Relaxed point defects in PbSr3O4 (R3m)

Each is one defect in a periodic cell, named by the atoms that it adds and removes. Nearby atoms may have rearranged, and its site needn't be the most stable one. Unless it was free, the lattice is the bulk crystal's, which may come from another functional.

Sr in place of one O atom (O31Pb8Sr25, charge -1, atomic moments summing to 0.5 μB), relaxed in r2SCAN:
64
Lattice="-7.3752 -4.2581 -5.9293 -7.3752 4.2581 5.9293 0 8.5161 -5.9293" pbc="T T T"
Sr -9.158 3.261 -8.95
Sr -5.648 3.273 -8.964
Pb -11.011 6.37 -8.914
O -5.162 7.177 -7.744
O -5.79 0.97 -7.603
O -10.98 4.481 -7.514
O -3.803 4.472 -7.546
O -7.383 4.225 -7.424
O -9.467 7.107 -7.404
Sr -7.399 2.127 -5.968
Sr -12.883 5.364 -5.967
Sr -5.552 5.388 -6.002
Sr -1.884 5.374 -5.977
Pb -7.415 -4.17 -5.9
Sr -5.578 -1.078 -5.929
Pb -3.79 2.114 -5.877
Sr -9.205 5.304 -5.899
O -5.782 -3.275 -4.616
O -7.446 0.016 -4.571
O -3.724 0.245 -4.631
O -9.486 3.067 -4.621
O -5.36 3.076 -4.612
O -2.104 3.082 -4.642
O -7.342 6.318 -4.591
O -3.65 6.345 -4.418
O -11.143 6.383 -4.375
Sr -7.457 8.442 -3.969
O -5.383 9.418 -4.014
Sr -9.366 1.093 -3.166
Pb -7.356 4.359 -3.054
Pb -10.898 10.54 -3.082
Sr -5.562 1.029 -3.001
Sr -1.934 1.096 -2.982
Sr -11.168 4.207 -3.007
Sr -3.712 4.19 -2.982
Pb -0.056 4.28 -2.964
Sr -7.396 -2.001 -2.869
Sr -5.14 7.309 -2.724
Sr -9.674 7.203 -2.625
O -0.062 2.38 -1.667
O -7.256 2.602 -1.7
O -1.686 5.225 -1.669
O -12.653 -1.075 -1.626
O -2.079 -1.113 -1.635
O -9.031 5.162 -1.621
O -5.744 5.199 -1.61
O -3.709 2.123 -1.477
O -11.182 2.197 -1.545
O -7.383 8.516 -1.447
Pb -7.642 0.592 -0.759
Sr -11.014 -0.021 -0.111
Sr -9.243 3.279 -0.089
Sr -3.915 -0.027 -0.039
Sr -5.595 3.136 0.013
Sr -1.887 3.171 -0.027
Sr -7.383 6.383 -0.012
Pb -3.694 6.376 -0.024
O -1.658 0.969 1.314
O -3.792 4.522 1.255
O -5.354 7.371 1.269
O -7.398 10.896 1.268
O -7.411 4.346 1.553
Sr -5.554 5.413 2.929
Sr -7.304 2.513 3.204

Sr in place of one O atom (O31Pb8Sr25, charge -3, atomic moments summing to 0.5 μB), relaxed in r2SCAN:
64
Lattice="-7.3752 -4.2581 -5.9293 -7.3752 4.2581 5.9293 0 8.5161 -5.9293" pbc="T T T"
O -7.333 2.452 -10.54
Sr -9.175 3.268 -8.963
Sr -5.509 3.433 -8.973
O -5.814 0.959 -7.671
O -11.052 4.451 -7.545
O -7.376 4.29 -7.416
O -9.478 7.066 -7.426
O -3.826 4.242 -7.094
O -1.901 7.565 -7.107
Sr -7.362 2.133 -6.038
Sr -1.935 5.37 -5.973
Sr -5.563 5.491 -6.04
Pb -7.443 -4.123 -5.895
Sr -5.534 -1.076 -5.921
Pb -3.843 2.121 -5.903
Sr -9.179 5.349 -5.852
Sr -12.899 5.354 -5.917
O -7.46 0.039 -4.675
O -9.475 3.087 -4.691
O -9.044 -3.238 -4.599
O -5.813 -3.17 -4.601
O -3.83 0.217 -4.628
O -2.118 2.987 -4.61
O -5.398 3.064 -4.603
O -11.139 6.278 -4.382
O -3.738 6.417 -4.388
O -7.522 6.469 -4.18
Sr -7.77 8.717 -3.96
O -5.71 9.704 -4.003
Pb -10.533 10.34 -3.342
Sr -9.356 1.119 -3.243
Sr -7.34 -2.053 -2.997
Sr -2.024 0.925 -3.044
Sr -5.544 0.991 -3.036
Sr -12.914 1.169 -3.01
Sr -11.168 4.207 -3.01
Sr -3.729 4.183 -3.025
Pb -7.321 4.304 -3.026
Pb -0.072 4.297 -3.028
Pb -3.682 10.591 -2.992
Sr -5.381 7.383 -2.809
Sr -9.656 7.144 -2.548
O -4.855 -1.464 -2.045
O -1.709 5.247 -1.718
O -12.584 -1.096 -1.608
O -11.139 2.172 -1.595
O -7.169 2.556 -1.57
O -8.992 5.081 -1.628
O -5.716 5.225 -1.631
O -3.714 2.105 -1.492
O -7.388 8.502 -1.384
Pb -7.664 0.282 -0.918
Sr -3.836 -0.066 -0.123
Sr -11.034 -0.019 -0.128
Sr -9.202 3.211 -0.129
Sr -1.849 3.166 -0.115
Pb -3.717 6.392 -0.089
Sr -7.391 6.362 0.009
Sr -5.567 3.096 0.086
O -3.745 4.499 1.215
O -5.348 7.35 1.278
O -7.318 4.37 1.537
Sr -7.309 2.642 3.366
O -7.424 6.662 4.177

Sr in place of one O atom (O31Pb8Sr25, charge -5, atomic moments summing to 0.5 μB), loosely relaxed in r2SCAN:
64
Lattice="-7.3752 -4.2581 -5.9293 -7.3752 4.2581 5.9293 0 8.5161 -5.9293" pbc="T T T"
Sr -5.496 3.514 -8.876
O -5.847 0.952 -7.558
O -10.995 4.601 -7.588
O -7.535 4.01 -7.438
O -3.881 4.042 -7.075
O -7.101 6.73 -6.755
Sr -2.122 5.51 -6.241
Sr -7.401 2.12 -5.982
Pb -3.74 2.096 -5.96
Sr -9.108 5.479 -6.004
Pb -11.08 2.239 -5.892
Sr -12.943 5.378 -5.852
Sr -5.608 5.282 -5.78
Sr -7.616 8.651 -5.735
Sr -5.405 -1.077 -5.561
O -5.948 -3.246 -4.557
O -11.138 0.365 -4.592
O -5.371 3.051 -4.648
O -2.095 3.068 -4.619
O -9.479 3.205 -4.576
O -14.723 6.668 -4.648
O -12.752 3.167 -4.545
O -7.596 0.145 -4.439
O -3.859 0.453 -4.409
O -11.132 6.329 -4.419
O -5.761 9.556 -4.429
O -3.764 6.432 -4.263
O -7.482 6.43 -4.024
Sr -1.788 7.439 -3.065
Sr -7.578 -2.068 -3.045
Pb -11.025 -2.049 -2.967
Sr -5.692 1.32 -2.974
Sr -3.653 4.243 -3.04
Pb -7.34 4.388 -2.969
Sr -2.04 0.889 -2.924
Sr -13.007 1.223 -2.917
Sr -9.325 1.203 -2.949
Sr -11.191 4.337 -2.938
Pb -0.08 4.32 -2.931
Sr -5.571 7.513 -2.858
Sr -9.368 7.278 -2.718
Pb -4.616 -1.523 -2.25
O -0.132 2.438 -1.666
O -9.616 -0.858 -1.574
O -11.184 2.268 -1.551
O -8.876 5.196 -1.613
O -5.717 5.221 -1.575
O -1.759 5.239 -1.617
O -3.782 2.306 -1.384
O -7.487 2.09 -1.306
O -7.291 8.544 -1.309
O -1.848 -0.739 -1.113
Sr -11.395 -0.025 -0.096
Sr -9.255 3.438 -0.1
Sr -1.859 3.245 -0.046
Sr -5.597 3.278 0.06
Sr -7.427 6.509 0.1
Sr -3.694 0.175 0.23
O -1.636 0.984 1.269
O -7.318 4.427 1.523
Pb -9.961 1.521 2.115
Sr -7.242 2.258 3.132
O -5.282 3.026 4.191
Pb -7.391 4.307 5.851

Pb in place of one O atom (O31Pb9Sr24, charge +2), loosely relaxed in r2SCAN:
64
Lattice="-7.3752 -4.2581 -5.9293 -7.3752 4.2581 5.9293 0 8.5161 -5.9293" pbc="T T T"
Pb -7.404 0.019 -8.838
O -9.039 0.966 -7.552
O -5.742 0.952 -7.569
O -9.416 7.255 -7.631
O -7.409 -1.847 -7.499
O -7.385 4.208 -7.415
Pb -7.313 7.47 -6.228
Sr -9.353 5.13 -5.964
Sr -5.381 5.135 -5.997
Pb -7.403 -4.184 -5.877
Sr -9.259 -1.024 -5.904
Sr -5.582 -1.018 -5.906
Sr -7.405 2.098 -5.935
Pb -3.771 2.199 -5.857
Sr -12.891 5.309 -5.915
Sr -1.866 5.332 -5.913
O -5.897 9.253 -4.801
O -12.679 3.14 -4.612
O -9.451 3.055 -4.593
O -5.369 3.111 -4.562
O -2.1 3.111 -4.607
O -11.093 0.249 -4.528
O -3.773 0.316 -4.529
O -11.065 6.399 -4.453
O -3.724 6.374 -4.451
O -7.411 0.025 -4.386
O -7.416 6.179 -4.342
Sr -7.351 -2.229 -3.12
Sr -12.89 1.202 -2.958
Sr -11.104 4.277 -3.007
Sr -12.941 7.43 -2.996
Sr -1.848 7.42 -3.006
Sr -5.57 7.461 -2.987
Pb -3.676 10.621 -2.979
Sr -9.243 1.09 -2.907
Sr -5.555 1.082 -2.93
Sr -1.885 1.171 -2.928
Pb -7.366 4.256 -2.944
Sr -3.715 4.28 -2.921
Sr -9.229 7.375 -2.919
O -5.148 -1.188 -1.897
O -8.991 5.332 -1.719
O -11.022 8.738 -1.702
O -3.729 8.724 -1.681
O -12.564 -1.113 -1.608
O -2.086 -1.142 -1.612
O -5.789 5.21 -1.622
O -7.386 8.624 -1.508
O -11.047 2.226 -1.391
O -3.745 2.19 -1.415
O -7.564 2.12 -1.207
Sr -11.124 -0.033 -0.057
Sr -9.409 3.687 -0.094
Sr -3.734 -0.023 -0.046
Pb -3.703 6.344 0.03
Sr -7.336 6.479 0.032
Sr -5.56 3.262 0.06
Pb -8.048 1.286 0.822
O -13.093 0.939 1.296
O -1.664 0.946 1.309
O -7.377 10.894 1.273
O -7.354 4.483 1.586
Pb -10.937 2.117 2.902
Sr -7.284 2.484 3.42

Pb in place of one O atom (O31Pb9Sr24, charge +4), relaxed in r2SCAN:
64
Lattice="-7.3752 -4.2581 -5.9293 -7.3752 4.2581 5.9293 0 8.5161 -5.9293" pbc="T T T"
O -9.038 5.22 -10.466
O -5.815 5.276 -10.426
Sr -9.183 3.172 -8.855
Sr -7.404 6.369 -8.893
Pb -7.372 0.003 -8.833
Sr -5.587 3.181 -8.842
O -11.013 4.589 -7.565
O -5.723 0.929 -7.548
O -9.015 0.951 -7.522
O -5.26 7.285 -7.516
O -7.371 4.287 -7.355
Sr -11.694 8.227 -5.958
Sr -5.562 -1.046 -5.881
Sr -7.397 2.116 -5.946
Sr -5.401 5.16 -5.926
Sr -9.234 5.349 -5.929
Pb -6.653 8.106 -5.87
Sr -3.481 8.488 -5.917
Pb -7.471 -4.197 -5.845
Pb -3.783 2.191 -5.847
O -9.488 3.118 -4.67
O -12.708 3.081 -4.595
O -14.704 6.655 -4.629
O -3.785 0.277 -4.508
O -5.347 3.092 -4.536
O -7.213 6.436 -4.481
O -5.501 9.423 -4.47
O -7.397 0.012 -4.388
O -11.1 6.387 -4.423
O -3.664 6.374 -4.419
Sr -9.3 1.112 -3.194
Sr -5.531 1.102 -2.971
Sr -11.102 4.295 -3.034
Pb -7.358 4.289 -3
Pb -3.706 10.612 -3.002
Sr -1.857 1.122 -2.912
Sr -3.651 4.24 -2.922
Sr -9.229 7.413 -2.917
Sr -5.423 7.387 -2.851
Pb -11.013 10.625 -2.926
Sr -7.346 10.674 -2.913
O -8.986 5.348 -1.819
O -11.012 8.734 -1.665
O -9.377 11.567 -1.65
O -14.725 2.364 -1.626
O -5.803 5.114 -1.633
O -7.373 8.514 -1.502
O -3.713 2.106 -1.426
O -9.425 -0.797 -1.338
O -7.704 2.163 -1.332
O -10.853 2.006 -1.199
Pb -9.095 0.988 -0.087
Sr -5.561 3.193 0
Sr -1.843 3.223 -0.021
Sr -9.287 3.882 -0.028
Pb -3.71 6.401 -0.032
Sr -7.323 6.471 0.011
Sr -5.577 9.491 0.009
Sr -9.193 9.569 0.027
O -3.751 4.523 1.257
O -9.43 7.285 1.309
O -7.395 4.287 1.507
Sr -5.581 5.339 2.892
O -5.439 2.984 4.113

Pb in place of one O atom (O31Pb9Sr24, charge -2), loosely relaxed in r2SCAN:
64
Lattice="-7.3752 -4.2581 -5.9293 -7.3752 4.2581 5.9293 0 8.5161 -5.9293" pbc="T T T"
O -8.908 5.198 -10.5
O -5.771 5.194 -10.491
Sr -5.541 3.211 -8.89
Sr -7.332 6.386 -8.867
Pb -7.376 0 -8.813
Sr -9.195 3.196 -8.846
Pb -3.783 6.42 -8.835
O -9.466 7.244 -7.673
O -7.415 -1.896 -7.512
O -8.997 0.953 -7.509
O -5.763 0.982 -7.509
O -7.379 4.25 -7.362
O -3.729 4.353 -7.392
O -1.962 7.439 -7.39
O -5.296 7.396 -7.146
Sr -11.465 8.314 -6.1
Pb -7.185 8.379 -6.014
Sr -9.213 -1.035 -5.871
Pb -11.023 2.102 -5.914
Sr -7.388 2.124 -5.86
Pb -3.711 2.172 -5.897
Sr -5.49 5.3 -5.888
Sr -1.883 5.345 -5.918
Sr -9.232 5.448 -5.919
Sr -3.618 8.525 -5.859
Pb -0.038 8.51 -5.905
O -11.069 0.231 -4.596
O -3.699 0.258 -4.556
O -5.271 3.031 -4.568
O -9.435 3.085 -4.599
O -2.043 3.099 -4.583
O -7.272 6.487 -4.583
O -0.011 6.595 -4.59
O -5.6 9.419 -4.609
O -11.225 6.285 -4.471
O -7.369 -0.003 -4.384
O -3.63 6.358 -4.325
Sr -11.106 4.235 -3.051
Pb -7.281 4.248 -3.074
Sr -1.871 1.062 -2.951
Sr -5.578 7.477 -3.008
Sr -5.498 1.014 -2.918
Sr -3.684 4.246 -2.912
Sr -9.291 7.351 -2.79
Sr -7.35 10.767 -2.786
Sr -9.225 1.067 -2.74
O -8.959 5.206 -1.867
O -11.247 2.232 -1.653
O -7.281 2.4 -1.742
O -5.741 5.217 -1.641
O -3.696 8.736 -1.649
O -3.67 2.158 -1.428
O -7.376 8.512 -1.399
Sr -9.259 3.634 -0.151
Sr -5.649 3.13 0.018
Sr -12.859 3.162 0.026
Sr -7.325 6.428 -0.023
Sr -5.542 9.503 -0.028
Pb -9.288 1.089 1.204
O -5.348 7.346 1.248
O -7.378 4.439 1.464
Pb -3.642 2.046 2.843
Sr -5.532 5.368 2.871
O -5.301 3.019 4.031

Pb in place of one O atom (O31Pb9Sr24, charge -4), loosely relaxed in r2SCAN:
64
Lattice="-7.3752 -4.2581 -5.9293 -7.3752 4.2581 5.9293 0 8.5161 -5.9293" pbc="T T T"
Pb -10.955 6.344 -8.95
Sr -5.486 3.296 -8.908
O -7.377 -1.882 -7.572
O -5.835 0.968 -7.624
O -11.014 4.478 -7.607
O -7.506 4.2 -7.391
O -3.691 4.073 -7.082
O -1.987 7.62 -7.143
O -5.591 7.751 -6.989
Sr -7.353 2.125 -5.968
Sr -5.51 5.367 -6.004
Sr -5.516 -1.05 -5.888
Pb -11.031 2.112 -5.933
Sr -12.874 5.296 -5.902
Sr -9.208 5.341 -5.942
Pb -7.467 8.582 -5.783
Sr -3.716 8.58 -5.837
O -5.294 2.968 -4.718
O -8.92 -3.313 -4.643
O -3.647 0.354 -4.552
O -12.66 3.099 -4.589
O -9.43 3.104 -4.587
O -7.517 0.065 -4.502
O -7.404 6.438 -4.456
O -11.085 6.269 -4.435
O -3.683 6.373 -4.39
O -5.619 9.595 -4.392
Pb -9.504 9.897 -3.993
Sr -3.637 4.144 -3.133
Pb -7.21 4.198 -3.059
Sr -1.796 7.39 -3.054
Sr -7.521 -2.13 -2.997
Pb -4.594 -2.122 -3.011
Sr -5.498 0.982 -2.975
Sr -12.886 1.132 -2.987
Sr -9.21 1.093 -2.959
Sr -11.121 4.247 -3.005
Pb -0.056 4.243 -2.993
Sr -5.544 7.421 -2.985
Sr -9.238 7.169 -2.824
O -12.49 -1.207 -1.72
O -8.697 5.165 -1.703
O -5.605 5.157 -1.685
O -1.694 5.196 -1.678
O -9.362 -1.14 -1.599
O -11.1 2.206 -1.585
O -7.389 2.299 -1.641
O -3.687 2.175 -1.472
O -7.18 8.454 -1.348
Sr -9.277 9.636 -0.273
Sr -9.269 3.445 -0.191
Sr -11.203 -0.061 -0.116
Sr -5.575 3.177 -0.064
Sr -1.834 3.19 -0.084
Pb -11.038 6.335 -0.105
Sr -7.32 6.41 0.036
O -13.138 0.878 1.145
O -3.688 4.494 1.305
O -9.36 7.257 1.274
O -7.339 10.849 1.298
O -7.197 4.383 1.49
Sr -9.276 5.085 2.932
Sr -7.025 2.241 3.098
Pb -7.453 4.197 5.822

Pb in place of one O atom (O31Pb9Sr24, charge +3, atomic moments summing to 0.7 μB), loosely relaxed in r2SCAN:
64
Lattice="-7.3752 -4.2581 -5.9293 -7.3752 4.2581 5.9293 0 8.5161 -5.9293" pbc="T T T"
Pb -7.412 0.013 -8.856
Pb -11.033 6.383 -8.878
O -5.758 0.954 -7.578
O -7.406 -1.865 -7.533
O -9.327 7.323 -7.472
O -7.392 4.252 -7.419
Pb -7.298 7.386 -6.382
Sr -5.363 5.099 -5.972
Sr -5.588 -1.02 -5.932
Sr -7.413 2.095 -5.948
Pb -3.77 2.166 -5.851
Sr -9.375 5.112 -5.942
Sr -12.9 5.304 -5.899
Sr -1.862 5.33 -5.911
O -12.697 3.115 -4.61
O -9.452 3.052 -4.58
O -5.372 3.085 -4.56
O -2.108 3.092 -4.608
O -11.076 0.259 -4.528
O -3.782 0.285 -4.52
O -3.747 6.401 -4.46
O -7.416 0.011 -4.393
O -7.434 6.232 -4.415
O -11.061 6.403 -4.442
Sr -7.378 -2.277 -3.221
Sr -12.898 1.182 -2.955
Sr -11.123 4.266 -2.996
Pb -7.367 4.29 -2.96
Sr -12.947 7.423 -3
Sr -1.862 7.414 -3.003
Sr -5.58 7.482 -2.975
Sr -9.247 1.106 -2.939
Sr -5.558 1.092 -2.941
Sr -1.893 1.143 -2.927
Sr -3.71 4.284 -2.937
Sr -9.25 7.365 -2.89
Sr -7.243 10.944 -2.538
O -5.231 -1.211 -1.804
O -8.998 5.311 -1.717
O -5.798 5.26 -1.655
O -11.028 8.737 -1.702
O -3.741 8.739 -1.688
O -12.54 -1.114 -1.606
O -2.114 -1.146 -1.606
O -1.672 5.221 -1.634
O -7.401 8.59 -1.486
O -11.045 2.2 -1.4
O -3.746 2.18 -1.425
O -7.482 2.141 -1.2
Sr -9.418 3.652 -0.089
Sr -11.144 -0.016 -0.024
Sr -3.724 0.01 -0.02
Pb -0.032 0.031 0.007
Sr -1.873 3.234 -0.007
Sr -5.501 3.342 0.038
Pb -3.699 6.357 0.034
Sr -7.36 6.467 0.033
Pb -7.899 1.242 0.748
O -13.111 0.932 1.264
O -1.672 0.914 1.252
O -7.383 10.892 1.275
O -5.837 1.155 1.456
O -7.406 4.321 1.554
Pb -10.962 2.125 2.945

Pb in place of one O atom (O31Pb9Sr24, charge +1, atomic moments summing to 0.6 μB), loosely relaxed in r2SCAN:
64
Lattice="-7.3752 -4.2581 -5.9293 -7.3752 4.2581 5.9293 0 8.5161 -5.9293" pbc="T T T"
O -5.751 0.922 -7.573
O -7.417 -1.866 -7.495
O -7.405 4.076 -7.463
Pb -7.355 7.351 -6.384
Sr -5.405 5.117 -5.98
Sr -11.101 8.485 -5.969
Sr -5.571 -1.034 -5.91
Sr -7.415 2.071 -5.947
Pb -3.764 2.172 -5.866
Sr -9.351 5.117 -5.949
Sr -12.892 5.317 -5.916
Sr -1.877 5.34 -5.926
O -13.108 9.431 -4.651
O -1.672 9.407 -4.678
O -11.109 0.265 -4.553
O -12.684 3.139 -4.605
O -9.445 3.051 -4.587
O -5.382 3.078 -4.569
O -2.126 3.116 -4.593
O -3.768 0.305 -4.545
O -3.75 6.372 -4.462
O -7.418 -0.026 -4.407
O -11.068 6.364 -4.441
O -7.39 6.324 -4.282
O -5.682 9.638 -4.313
Sr -7.378 -2.291 -3.195
Sr -12.899 1.19 -2.951
Sr -11.094 4.263 -2.985
Sr -12.941 7.409 -3.002
Sr -1.864 7.4 -3.008
Sr -5.584 7.487 -2.961
Sr -9.242 1.094 -2.924
Sr -5.591 1.082 -2.918
Sr -1.903 1.148 -2.924
Pb -0.039 4.249 -2.916
Pb -7.366 4.292 -2.947
Sr -3.742 4.275 -2.934
Sr -9.224 7.383 -2.916
O -5.158 -1.154 -1.848
O -9.018 5.322 -1.676
O -11.048 8.75 -1.696
O -3.707 8.74 -1.664
O -12.576 -1.116 -1.61
O -9.432 -1.109 -1.621
O -2.081 -1.143 -1.6
O -5.776 5.244 -1.59
O -1.688 5.186 -1.636
O -7.51 2.302 -1.463
O -11.058 2.212 -1.395
O -3.76 2.184 -1.411
O -7.404 8.603 -1.443
Sr -9.368 3.613 -0.071
Sr -3.776 -0.002 -0.019
Pb -0.028 0.012 0.003
Sr -1.898 3.219 0.017
Sr -5.559 3.322 0.048
Pb -3.711 6.364 0.024
Sr -7.367 6.481 0.042
Pb -7.819 1.21 0.688
O -7.384 10.867 1.278
O -7.384 4.501 1.599
Pb -10.932 2.126 2.916
Pb -3.695 2.117 2.944
Sr -7.253 2.413 3.327

Pb in place of one O atom (O31Pb9Sr24, charge -1, atomic moments summing to 0.7 μB), loosely relaxed in r2SCAN:
64
Lattice="-7.3752 -4.2581 -5.9293 -7.3752 4.2581 5.9293 0 8.5161 -5.9293" pbc="T T T"
Pb -7.419 4.275 -11.814
O -7.375 2.359 -10.516
O -8.957 5.176 -10.522
O -5.772 5.218 -10.461
Sr -5.561 3.197 -8.878
Sr -7.369 6.384 -8.883
Pb -7.375 0 -8.81
Sr -9.207 3.185 -8.837
Pb -3.684 6.357 -8.786
O -11.057 4.493 -7.571
O -9.445 7.257 -7.649
O -7.423 -1.891 -7.513
O -9.012 0.946 -7.523
O -5.766 0.983 -7.511
O -7.384 4.254 -7.36
O -3.717 4.407 -7.407
O -5.386 7.384 -7.376
O -1.98 7.383 -7.406
Sr -11.466 8.328 -6.078
Sr -9.227 -1.034 -5.87
Pb -11.026 2.099 -5.908
Sr -7.408 2.113 -5.871
Pb -3.717 2.175 -5.893
Sr -5.499 5.274 -5.885
Sr -1.851 5.318 -5.87
Sr -9.239 5.416 -5.921
Pb -7.122 8.336 -5.942
Sr -3.625 8.51 -5.896
O -3.727 0.261 -4.553
O -9.438 3.086 -4.595
O -5.272 3.052 -4.607
O -2.051 3.079 -4.582
O -7.261 6.503 -4.566
O -5.568 9.365 -4.611
O -11.2 6.319 -4.458
O -7.38 0.002 -4.385
O -3.65 6.361 -4.359
Sr -11.11 4.234 -3.06
Pb -7.28 4.236 -3.066
Sr -1.867 1.077 -2.955
Sr -5.543 7.461 -2.962
Sr -5.514 1.052 -2.949
Sr -3.685 4.246 -2.902
Sr -9.276 7.345 -2.803
Sr -9.243 1.078 -2.747
Sr -7.328 10.777 -2.74
O -8.924 5.219 -1.879
O -7.3 2.386 -1.737
O -11.251 2.251 -1.637
O -5.736 5.19 -1.633
O -3.682 2.139 -1.432
O -7.366 8.519 -1.392
Sr -9.292 3.679 -0.161
Sr -5.664 3.124 0.024
Sr -12.886 3.174 0.019
Sr -7.311 6.422 -0.018
Sr -5.529 9.508 -0.013
Pb -9.241 1.126 1.163
O -5.343 7.354 1.25
O -3.701 4.491 1.336
O -7.384 4.441 1.478
Pb -3.632 2.067 2.86
Sr -5.528 5.378 2.872
O -5.283 3.027 4.052

Pb in place of one O atom (O31Pb9Sr24, charge -3, atomic moments summing to 0.5 μB), loosely relaxed in r2SCAN:
64
Lattice="-7.3752 -4.2581 -5.9293 -7.3752 4.2581 5.9293 0 8.5161 -5.9293" pbc="T T T"
O -5.799 0.966 -7.62
O -11.02 4.479 -7.604
O -7.452 4.228 -7.393
O -3.754 4.113 -7.154
O -1.962 7.61 -7.164
O -5.53 7.705 -7.021
Pb -11.021 2.106 -5.951
Sr -7.351 2.118 -5.953
Sr -5.524 5.369 -5.962
Sr -5.519 -1.049 -5.912
Sr -12.888 5.289 -5.906
Sr -9.222 5.354 -5.947
Pb -7.412 8.544 -5.845
Sr -3.694 8.589 -5.824
O -5.297 3.009 -4.65
O -8.906 -3.307 -4.615
O -12.664 3.089 -4.616
O -9.419 3.089 -4.611
O -7.456 0.031 -4.464
O -3.725 0.275 -4.541
O -7.39 6.453 -4.478
O -11.106 6.268 -4.433
O -3.675 6.368 -4.393
O -5.65 9.574 -4.424
Pb -9.444 9.814 -4.106
Pb -7.236 4.214 -3.053
Sr -3.644 4.189 -3.066
Pb -10.964 -2.18 -3.037
Sr -7.455 -2.137 -2.992
Pb -4.396 -2.135 -3.003
Sr -12.89 1.139 -3.003
Sr -11.111 4.231 -3.02
Pb -0.035 4.24 -2.988
Sr -5.55 7.437 -2.984
Sr -1.807 7.398 -3.026
Sr -12.875 7.527 -2.985
Sr -5.516 1.008 -2.942
Sr -9.214 1.083 -2.945
Sr -9.237 7.188 -2.837
O -12.515 -1.224 -1.749
O -9.374 -1.174 -1.651
O -8.783 5.168 -1.737
O -5.657 5.172 -1.669
O -1.655 5.201 -1.657
O -11.114 2.203 -1.591
O -7.371 2.313 -1.646
O -0.01 2.372 -1.643
O -3.683 2.171 -1.47
O -7.222 8.462 -1.354
Sr -9.271 3.461 -0.196
Sr -9.279 9.626 -0.247
Sr -11.248 -0.081 -0.143
Sr -1.831 3.191 -0.063
Sr -5.576 3.178 -0.042
Pb -11.062 6.382 -0.041
Sr -7.339 6.41 0.028
O -13.136 0.928 1.217
O -3.68 4.497 1.308
O -9.395 7.278 1.299
O -7.352 10.857 1.305
O -7.235 4.388 1.49
Sr -9.283 5.11 2.928
Sr -7.064 2.251 3.104
Pb -7.445 4.213 5.848

Pb in place of one O atom (O31Pb9Sr24, charge -5, atomic moments summing to 0.5 μB), loosely relaxed in r2SCAN:
64
Lattice="-7.3752 -4.2581 -5.9293 -7.3752 4.2581 5.9293 0 8.5161 -5.9293" pbc="T T T"
Sr -5.499 3.299 -8.916
O -5.845 0.958 -7.623
O -7.54 4.165 -7.401
O -9.344 7.328 -7.378
O -3.736 4.084 -7.072
O -1.976 7.63 -7.149
O -5.577 7.772 -6.953
Sr -7.366 2.116 -5.966
Sr -5.546 5.398 -6.015
Sr -5.521 -1.061 -5.883
Pb -11.028 2.114 -5.937
Sr -12.856 5.301 -5.926
Sr -9.228 5.308 -5.934
O -8.885 -3.347 -4.703
O -5.312 2.964 -4.713
O -3.677 0.351 -4.56
O -12.658 3.105 -4.588
O -9.434 3.087 -4.555
O -7.558 0.07 -4.499
O -7.449 6.315 -4.45
O -11.088 6.266 -4.412
O -3.684 6.367 -4.413
Pb -9.585 9.973 -3.818
Sr -3.645 4.15 -3.163
Pb -7.212 4.209 -3.063
Sr -1.807 7.378 -3.073
Sr -5.56 7.459 -3.078
Pb -10.89 -2.169 -3.022
Sr -7.63 -2.13 -2.984
Pb -4.749 -2.108 -3.011
Sr -12.879 1.112 -2.976
Sr -11.117 4.244 -2.988
Pb -0.053 4.233 -3.007
Sr -5.529 0.983 -2.944
Sr -9.203 1.072 -2.911
Sr -9.193 7.172 -2.859
O -12.443 -1.188 -1.732
O -8.73 5.162 -1.697
O -5.599 5.201 -1.701
O -1.7 5.185 -1.695
O -3.665 8.693 -1.678
O -11.097 2.207 -1.568
O -7.37 2.336 -1.612
O -0.004 2.368 -1.646
O -3.672 2.188 -1.512
O -7.159 8.446 -1.374
Sr -9.283 9.635 -0.313
Sr -9.238 3.411 -0.18
Sr -11.146 -0.056 -0.088
Sr -5.537 3.188 -0.068
Sr -1.838 3.183 -0.091
Pb -11.049 6.337 -0.115
Sr -7.306 6.409 0.012
Sr -3.695 0.071 0.068
Pb -7.604 0.19 0.195
O -13.13 0.845 1.096
O -3.7 4.495 1.308
O -9.361 7.246 1.25
O -7.337 10.824 1.29
O -7.185 4.386 1.467
O -5.277 1.26 1.619
Sr -9.276 5.063 2.91
Sr -6.95 2.192 3.043
Pb -7.428 4.163 5.773
